Relaxed structures from a DFT study of the Σ13 (510)[001] symmetric tilt grain boundary in CsCl-type RuAl

They can include metastable forms and reference structures, such as a clean host or a free molecule. Learned potentials proposed many of the starting structures, and made any amorphous part.

One form of the boundary (42 Al and 42 Ru atoms), relaxed in r2SCAN:
84
Lattice="2.983 0 0 0 15.2105 0 0 0 24.9801" pbc="T T T"
Ru 1.492 10.539 0.088
Al 0 0 0.615
Ru 1.492 7.605 0.615
Ru 1.492 4.672 1.142
Al 0 12.27 1.249
Ru 1.492 1.762 1.772
Al 0 9.346 1.837
Al 0 6.462 2.299
Ru 1.492 14.05 2.344
Al 0 3.46 2.929
Ru 1.492 11.086 3.079
Al 0 0.595 3.508
Ru 1.492 8.167 3.595
Ru 1.492 5.295 3.971
Al 0 13.008 4.069
Ru 1.492 2.242 4.845
Al 0 9.716 4.924
Al 0 7.014 5.339
Ru 1.492 14.704 5.327
Al 0 4.096 5.543
Ru 1.492 11.628 5.693
Al 0 1.116 6.86
Ru 1.492 5.635 6.86
Ru 1.492 8.665 6.86
Al 0 13.442 6.86
Ru 1.492 11.628 8.027
Al 0 4.096 8.177
Al 0 7.014 8.381
Ru 1.492 14.704 8.393
Al 0 9.716 8.796
Ru 1.492 2.242 8.875
Ru 1.492 5.295 9.749
Al 0 13.008 9.651
Ru 1.492 8.167 10.125
Al 0 0.595 10.212
Ru 1.492 11.086 10.641
Al 0 3.46 10.791
Al 0 6.462 11.421
Ru 1.492 14.05 11.376
Ru 1.492 1.762 11.948
Al 0 9.346 11.883
Al 0 12.27 12.471
Ru 1.492 4.672 12.578
Al 0 0 13.105
Ru 1.492 7.605 13.105
Ru 1.492 10.539 13.632
Al 0 2.941 13.739
Al 0 5.864 14.327
Ru 1.492 13.448 14.262
Ru 1.492 1.16 14.834
Al 0 8.748 14.789
Al 0 11.75 15.419
Ru 1.492 4.125 15.569
Al 0 14.616 15.998
Ru 1.492 7.043 16.085
Ru 1.492 9.916 16.462
Al 0 2.203 16.559
Ru 1.492 12.969 17.335
Al 0 5.495 17.414
Ru 1.492 0.506 17.817
Al 0 8.196 17.829
Al 0 11.115 18.034
Ru 1.492 3.583 18.183
Al 0 1.768 19.35
Ru 1.492 6.545 19.35
Ru 1.492 9.576 19.35
Al 0 14.095 19.35
Ru 1.492 3.583 20.517
Al 0 11.115 20.667
Ru 1.492 0.506 20.884
Al 0 8.196 20.871
Al 0 5.495 21.287
Ru 1.492 12.969 21.365
Al 0 2.203 22.141
Ru 1.492 9.916 22.239
Ru 1.492 7.043 22.615
Al 0 14.616 22.702
Ru 1.492 4.125 23.131
Al 0 11.75 23.281
Ru 1.492 1.16 23.866
Al 0 8.748 23.911
Al 0 5.864 24.373
Ru 1.492 13.448 24.438
Al 0 2.941 24.961

One form of the boundary (42 Al and 42 Ru atoms), relaxed in r2SCAN:
84
Lattice="2.983 0 0 0 15.2105 0 0 0 24.9587" pbc="T T T"
Al 1.492 2.491 0.183
Ru 0 7.308 0.489
Al 1.492 14.837 0.766
Ru 0 4.372 1.098
Al 1.492 11.949 1.216
Al 1.492 9.075 1.721
Ru 0 1.385 1.915
Al 1.492 6.174 2.221
Ru 0 13.653 2.482
Al 1.492 3.14 2.942
Ru 0 10.799 3.018
Ru 0 7.903 3.439
Al 1.492 0.215 3.641
Ru 0 4.956 3.912
Al 1.492 12.539 4.28
Al 1.492 9.556 4.758
Ru 0 1.971 4.861
Al 1.492 6.705 5.089
Ru 0 14.372 5.434
Al 1.492 3.819 5.585
Ru 0 11.261 6.03
Ru 0 8.304 6.49
Al 1.492 0.972 6.827
Ru 0 5.497 6.765
Al 1.492 13.19 7.048
Al 1.492 9.741 7.894
Al 1.492 4.229 8.215
Al 1.492 7.051 8.266
Ru 0 14.753 8.423
Ru 0 11.656 8.581
Ru 0 2.383 8.772
Ru 0 5.509 9.699
Ru 0 8.583 9.774
Al 1.492 13.34 9.854
Al 1.492 0.848 10.173
Al 1.492 3.669 10.768
Ru 0 11.465 10.914
Al 1.492 6.848 11.217
Ru 0 14.416 11.501
Al 1.492 9.555 11.741
Ru 0 2.031 11.952
Ru 0 4.993 12.467
Al 1.492 12.72 12.662
Ru 0 7.903 12.968
Al 1.492 0.373 13.245
Ru 0 10.839 13.578
Al 1.492 3.261 13.695
Al 1.492 6.136 14.201
Ru 0 13.825 14.394
Al 1.492 9.036 14.7
Ru 0 1.558 14.962
Al 1.492 12.071 15.421
Ru 0 4.412 15.497
Ru 0 7.307 15.919
Al 1.492 14.996 16.12
Ru 0 10.255 16.391
Al 1.492 2.671 16.76
Al 1.492 5.655 17.237
Ru 0 13.239 17.34
Al 1.492 8.505 17.568
Ru 0 0.838 17.913
Al 1.492 11.392 18.064
Ru 0 3.949 18.51
Ru 0 6.907 18.969
Ru 0 9.714 19.244
Al 1.492 14.238 19.307
Al 1.492 2.02 19.527
Al 1.492 5.47 20.374
Al 1.492 8.159 20.745
Al 1.492 10.982 20.694
Ru 0 0.458 20.902
Ru 0 3.555 21.06
Ru 0 12.827 21.251
Ru 0 9.701 22.178
Al 1.492 1.87 22.334
Ru 0 6.628 22.253
Al 1.492 14.363 22.653
Al 1.492 11.542 23.248
Ru 0 3.745 23.393
Al 1.492 8.362 23.697
Ru 0 0.794 23.981
Al 1.492 5.655 24.22
Ru 0 13.18 24.432
Ru 0 10.218 24.946

One form of the boundary (82 Al and 82 Ru atoms), relaxed in r2SCAN:
164
Lattice="5.9661 0 0 0 15.2105 0 0 0 24.4861" pbc="T T T"
Ru 1.494 10.025 0.218
Ru 4.472 10.025 0.218
Ru 1.493 7.084 0.558
Ru 4.473 7.084 0.558
Al 0 14.723 0.611
Al 2.983 14.722 0.604
Ru 1.491 4.22 0.988
Ru 4.475 4.22 0.988
Al 0 11.847 1.248
Al 2.983 11.853 1.246
Ru 1.49 1.321 1.647
Ru 4.476 1.321 1.647
Al 0 8.823 1.838
Al 2.983 8.82 1.841
Al 0 5.921 2.277
Al 2.983 5.924 2.28
Ru 1.492 13.561 2.369
Ru 4.474 13.561 2.369
Al 0 3.063 2.807
Al 2.983 3.062 2.808
Ru 1.493 10.63 3.023
Ru 4.474 10.63 3.023
Al 0 0.124 3.423
Al 2.983 0.135 3.406
Ru 1.487 7.684 3.511
Ru 4.479 7.684 3.511
Ru 1.493 4.784 4.01
Ru 4.474 4.784 4.01
Al 0 12.332 4.147
Al 2.983 12.351 4.14
Ru 1.491 1.834 4.577
Ru 4.475 1.834 4.577
Al 0 9.429 4.701
Al 2.983 9.397 4.678
Al 0 6.665 5.231
Al 2.983 6.661 5.225
Ru 1.466 14.107 5.232
Ru 4.5 14.107 5.232
Al 0 3.526 5.72
Al 2.983 3.52 5.724
Ru 1.525 11.118 6.049
Ru 4.441 11.118 6.049
Al 0 0.679 6.317
Al 2.983 0.683 6.299
Ru 1.488 8.466 6.586
Ru 4.478 8.466 6.586
Ru 1.493 5.387 6.761
Ru 4.473 5.387 6.761
Al 2.983 13.006 6.902
Ru 0 12.842 7.008
Ru 1.487 2.305 7.642
Ru 4.479 2.305 7.642
Al 0 7.076 8.136
Al 2.983 7.083 8.125
Ru 1.515 14.759 8.094
Ru 4.451 14.759 8.094
Al 0 10.115 8.22
Al 2.983 10.094 8.188
Al 2.983 4.149 8.281
Al 0 4.155 8.284
Al 0 13.353 9.479
Al 2.983 13.356 9.533
Al 0 1.109 9.622
Ru 1.494 5.609 9.621
Ru 4.472 5.609 9.621
Al 2.983 1.138 9.657
Ru 1.492 8.557 9.681
Ru 4.474 8.557 9.681
Ru 1.482 11.465 10.129
Ru 4.484 11.465 10.129
Al 0 4.014 10.878
Al 2.983 4.005 10.878
Ru 1.486 14.602 11.037
Ru 4.48 14.602 11.037
Al 0 6.949 11.159
Al 2.983 6.951 11.158
Al 0 9.784 11.447
Al 2.983 9.795 11.438
Ru 1.486 2.171 11.589
Ru 4.48 2.171 11.589
Al 0 12.711 12.077
Al 2.983 12.713 12.088
Ru 1.494 5.186 12.461
Ru 4.472 5.186 12.461
Al 2.983 0.488 12.847
Ru 1.493 8.126 12.801
Ru 4.473 8.126 12.801
Al 0 0.487 12.854
Ru 1.491 10.991 13.231
Ru 4.475 10.991 13.231
Al 0 3.364 13.491
Al 2.983 3.358 13.489
Ru 1.49 13.89 13.89
Ru 4.476 13.89 13.89
Al 0 6.387 14.081
Al 2.983 6.39 14.084
Al 0 9.289 14.52
Al 2.983 9.286 14.523
Ru 1.492 1.65 14.612
Ru 4.474 1.65 14.612
Al 0 12.148 15.051
Al 2.983 12.148 15.051
Ru 1.493 4.581 15.266
Ru 4.474 4.581 15.266
Al 2.983 15.075 15.649
Al 0 15.087 15.666
Ru 1.487 7.526 15.754
Ru 4.479 7.526 15.754
Ru 1.493 10.427 16.253
Ru 4.474 10.427 16.253
Al 0 2.879 16.39
Al 2.983 2.859 16.383
Ru 1.491 13.377 16.82
Ru 4.475 13.377 16.82
Al 0 5.782 16.944
Al 2.983 5.813 16.921
Ru 1.466 1.103 17.475
Ru 4.5 1.103 17.475
Al 0 8.546 17.474
Al 2.983 8.55 17.468
Al 0 11.684 17.963
Al 2.983 11.691 17.967
Ru 1.525 4.093 18.292
Ru 4.441 4.093 18.292
Al 2.983 14.528 18.543
Al 0 14.531 18.56
Ru 1.488 6.744 18.829
Ru 4.478 6.744 18.829
Ru 1.493 9.823 19.004
Ru 4.473 9.823 19.004
Al 2.983 2.205 19.145
Ru 0 2.368 19.251
Ru 1.487 12.906 19.885
Ru 4.479 12.906 19.885
Ru 1.515 0.452 20.337
Ru 4.451 0.452 20.337
Al 2.983 5.117 20.431
Al 0 8.135 20.379
Al 2.983 8.128 20.368
Al 0 5.095 20.463
Al 0 11.055 20.527
Al 2.983 11.062 20.524
Al 0 1.858 21.722
Al 2.983 1.855 21.776
Ru 1.492 6.653 21.924
Ru 4.474 6.653 21.924
Ru 1.494 9.601 21.865
Ru 4.472 9.601 21.865
Al 0 14.101 21.865
Al 2.983 14.072 21.9
Ru 1.482 3.746 22.372
Ru 4.484 3.746 22.372
Al 0 11.197 23.121
Al 2.983 11.206 23.121
Ru 1.486 0.609 23.28
Ru 4.48 0.609 23.28
Al 0 8.261 23.402
Al 2.983 8.259 23.401
Al 0 5.426 23.69
Al 2.983 5.416 23.682
Ru 1.486 13.04 23.832
Ru 4.48 13.04 23.832
Al 0 2.5 24.32
Al 2.983 2.497 24.331

One form of the boundary (42 Al and 42 Ru atoms), relaxed in r2SCAN:
84
Lattice="2.983 0 0 0 15.2105 0 0 0 25.0474" pbc="T T T"
Al 1.492 4.835 0.022
Ru 0 9.521 0.496
Al 1.492 1.898 0.596
Al 1.492 14.223 1.036
Ru 0 6.613 1.1
Al 1.492 11.219 1.666
Ru 0 3.617 1.805
Al 1.492 8.373 2.248
Ru 0 0.711 2.388
Ru 0 13.08 2.71
Al 1.492 5.492 2.794
Al 1.492 2.327 3.63
Ru 0 10.008 3.602
Ru 0 7.242 4.042
Al 1.492 11.877 4.248
Al 1.492 14.78 4.153
Ru 0 4.174 4.521
Al 1.492 5.963 5.497
Al 1.492 8.773 5.614
Ru 0 13.332 5.626
Ru 0 1.399 5.739
Ru 1.492 3.649 6.521
Al 1.492 11.596 6.857
Ru 0 7.008 7.146
Al 1.492 14.51 7.22
Ru 0 9.731 7.647
Al 1.492 1.839 7.963
Al 1.492 5.268 8.43
Ru 0 12.725 8.49
Ru 0 0.291 9.047
Al 1.492 8.078 8.99
Ru 0 3.364 9.362
Al 1.492 10.924 9.537
Ru 0 6.32 10.129
Al 1.492 13.797 10.26
Al 1.492 1.628 10.707
Ru 0 9.234 10.731
Al 1.492 4.514 11.213
Ru 0 12.074 11.378
Al 1.492 7.462 11.875
Ru 0 15.04 11.907
Ru 0 2.797 12.414
Al 1.492 10.376 12.546
Ru 0 5.69 13.019
Al 1.492 13.313 13.12
Al 1.492 0.987 13.56
Ru 0 8.597 13.624
Al 1.492 3.991 14.19
Ru 0 11.593 14.329
Al 1.492 6.838 14.772
Ru 0 14.5 14.912
Ru 0 2.13 15.234
Al 1.492 9.718 15.318
Ru 0 5.202 16.126
Al 1.492 12.883 16.154
Ru 0 7.969 16.566
Al 1.492 0.431 16.677
Al 1.492 3.334 16.772
Ru 0 11.037 17.045
Al 1.492 9.247 18.021
Ru 0 1.879 18.149
Al 1.492 6.437 18.137
Ru 0 13.812 18.263
Ru 1.492 11.561 19.044
Al 1.492 3.615 19.381
Al 1.492 0.701 19.744
Ru 0 8.203 19.669
Ru 0 5.479 20.171
Al 1.492 13.372 20.486
Ru 0 2.486 21.013
Al 1.492 9.943 20.954
Al 1.492 7.132 21.514
Ru 0 14.92 21.571
Ru 0 11.847 21.886
Al 1.492 4.286 22.061
Ru 0 8.891 22.653
Al 1.492 1.413 22.784
Al 1.492 13.583 23.231
Ru 0 5.977 23.255
Al 1.492 10.696 23.737
Ru 0 3.136 23.901
Ru 0 0.17 24.431
Al 1.492 7.749 24.398
Ru 0 12.414 24.938

The cleaved cell (42 Al and 42 Ru atoms, net moment 6.3 μB), relaxed in r2SCAN:
84
Lattice="2.983 0 0 0 15.2105 0 0 0 37.9802" pbc="T T F"
Ru 1.493 6.15 7.049
Al 0.002 13.189 7.08
Al 0.002 1.096 7.633
Ru 1.493 8.742 7.579
Ru 1.493 11.43 8.009
Al 0.002 4.231 8.075
Ru 1.493 14.555 8.52
Al 0.002 7.053 8.845
Ru 1.493 2.395 9.08
Al 0.002 9.889 9.37
Ru 1.493 5.274 9.842
Al 0.002 12.807 9.787
Al 0.002 0.594 10.339
Ru 1.493 8.196 10.501
Al 0.002 3.498 10.954
Ru 1.493 11.12 11.01
Ru 1.493 14.043 11.502
Al 0.002 6.406 11.617
Ru 1.493 1.761 12.113
Al 0.002 9.382 12.223
Al 0.002 12.322 12.726
Ru 1.493 4.664 12.756
Ru 1.493 7.583 13.337
Al 0.002 15.199 13.252
Al 0.002 2.938 13.912
Ru 1.493 10.574 13.923
Al 0.002 5.848 14.536
Ru 1.493 13.476 14.476
Ru 1.493 1.159 15.007
Al 0.002 8.743 15.028
Al 0.002 11.784 15.679
Ru 1.493 4.115 15.758
Al 0.002 14.634 16.205
Ru 1.493 7.036 16.315
Al 0.002 2.2 16.74
Ru 1.493 9.919 16.709
Al 0.002 5.482 17.619
Ru 1.493 12.984 17.551
Ru 1.493 0.52 18.013
Al 0.002 8.188 18.054
Al 0.002 11.126 18.291
Ru 1.493 3.575 18.367
Al 0.002 1.787 19.55
Ru 1.493 6.512 19.592
Ru 1.493 9.542 19.591
Al 0.002 14.1 19.56
Ru 1.493 3.598 20.719
Al 0.002 11.071 20.91
Ru 1.493 0.516 21.075
Al 0.002 8.171 21.124
Al 0.002 5.471 21.559
Ru 1.493 12.951 21.553
Al 0.002 2.233 22.335
Ru 1.493 9.881 22.489
Ru 1.493 7.027 22.886
Al 0.002 14.628 22.876
Ru 1.493 4.132 23.383
Al 0.002 11.747 23.49
Ru 1.493 1.185 24.055
Al 0.002 8.701 24.192
Ru 1.493 13.464 24.605
Al 0.002 5.839 24.66
Al 0.002 2.97 25.185
Ru 1.493 10.512 25.272
Al 0.002 0.011 25.755
Ru 1.493 7.557 25.901
Ru 1.493 4.671 26.43
Al 0.002 12.278 26.351
Ru 1.493 1.771 26.934
Al 0.002 9.322 27.048
Ru 1.493 14.043 27.472
Al 0.002 6.409 27.656
Ru 1.493 11.119 28.142
Al 0.002 3.451 28.165
Al 0.002 0.535 28.581
Ru 1.493 8.231 28.91
Al 0.002 12.902 29.13
Ru 1.493 5.18 29.45
Ru 1.493 2.069 29.942
Al 0.002 10.074 29.909
Al 0.002 6.925 30.354
Ru 1.493 14.597 30.383
Al 0.002 3.817 30.883
Ru 1.493 12.008 30.931

The cleaved cell (42 Al and 42 Ru atoms, net moment 2.2 μB), relaxed in r2SCAN:
84
Lattice="2.983 0 0 0 15.2105 0 0 0 37.9802" pbc="T T F"
Al 0.002 3.844 6.513
Al 0.002 6.895 7.049
Ru 1.493 14.833 7.025
Ru 1.493 2.123 7.483
Al 0.002 9.91 7.643
Ru 1.493 5.174 7.964
Al 0.002 12.983 8.107
Ru 1.493 8.167 8.526
Al 0.002 0.585 8.863
Ru 1.493 11.179 9.102
Al 0.002 3.475 9.262
Al 0.002 6.388 9.776
Ru 1.493 14.048 9.86
Al 0.002 9.362 10.343
Ru 1.493 1.795 10.494
Ru 1.493 4.678 10.999
Al 0.002 12.288 10.969
Ru 1.493 7.581 11.499
Al 0.002 15.208 11.613
Ru 1.493 10.538 12.09
Al 0.002 2.988 12.241
Al 0.002 5.864 12.749
Ru 1.493 13.463 12.749
Al 0.002 8.732 13.196
Ru 1.493 1.183 13.327
Al 0.002 11.757 13.873
Ru 1.493 4.15 14.035
Ru 1.493 7.05 14.512
Al 0.002 14.628 14.492
Ru 1.493 9.909 14.889
Al 0.002 2.232 15.049
Ru 1.493 12.964 15.813
Al 0.002 5.503 15.852
Ru 1.493 0.523 16.306
Al 0.002 8.203 16.262
Al 0.002 11.094 16.469
Ru 1.493 3.608 16.667
Al 0.002 1.793 17.833
Ru 1.493 6.548 17.801
Ru 1.493 9.57 17.793
Al 0.002 14.108 17.814
Ru 1.493 3.593 19.009
Al 0.002 11.155 19.093
Al 0.002 8.216 19.334
Ru 1.493 0.528 19.37
Al 0.002 5.506 19.759
Ru 1.493 13.01 19.84
Al 0.002 2.215 20.638
Ru 1.493 9.947 20.675
Ru 1.493 7.059 21.07
Al 0.002 14.653 21.192
Ru 1.493 4.134 21.615
Al 0.002 11.802 21.71
Ru 1.493 1.181 22.373
Al 0.002 8.768 22.354
Al 0.002 5.866 22.842
Ru 1.493 13.488 22.914
Al 0.002 2.963 23.465
Ru 1.493 10.595 23.466
Ru 1.493 7.602 24.04
Al 0.002 0.004 24.125
Ru 1.493 4.687 24.622
Al 0.002 12.326 24.68
Al 0.002 9.407 25.16
Ru 1.493 1.778 25.261
Al 0.002 6.434 25.759
Ru 1.493 14.066 25.875
Al 0.002 3.506 26.415
Ru 1.493 11.117 26.421
Ru 1.493 8.232 26.887
Al 0.002 0.621 27.036
Ru 1.493 5.281 27.514
Al 0.002 12.848 27.574
Al 0.002 9.881 28.103
Ru 1.493 2.415 28.303
Al 0.002 7.037 28.502
Ru 1.493 14.574 28.865
Al 0.002 4.261 29.287
Ru 1.493 11.535 29.417
Al 0.002 1.125 29.742
Ru 1.493 8.683 29.956
Ru 1.493 6.197 30.334
Al 0.002 13.284 30.337
Ru 1.493 10.388 31.467
